Relaxed surfaces of Tl3Nb2Se4 (R-3m)

Miller indices refer to the conventional cell with roughly a = 3.4 Å, c = 65.2 Å. A slab's termination, or an adsorbate's site, needn't be the most stable one. Unless it was free, the lattice is the bulk crystal's, which may come from another functional.

A (0001) slab (2 Nb, 4 Se and 3 Tl atoms), relaxed in r2SCAN+rVV10 with the first 5 atoms held:
9
Lattice="3.4542 0 0 -1.7271 2.9914 0 0 0 33.5518" pbc="T T F"
Nb 1.727 0.997 11.997
Se 0 0 13.654
Tl 0 0 16.776
Se 0 0 19.898
Nb 0 1.994 21.554
Tl 0 0 7.423
Se 0 0 10.341
Se 0 0 23.211
Tl 0 0 26.129
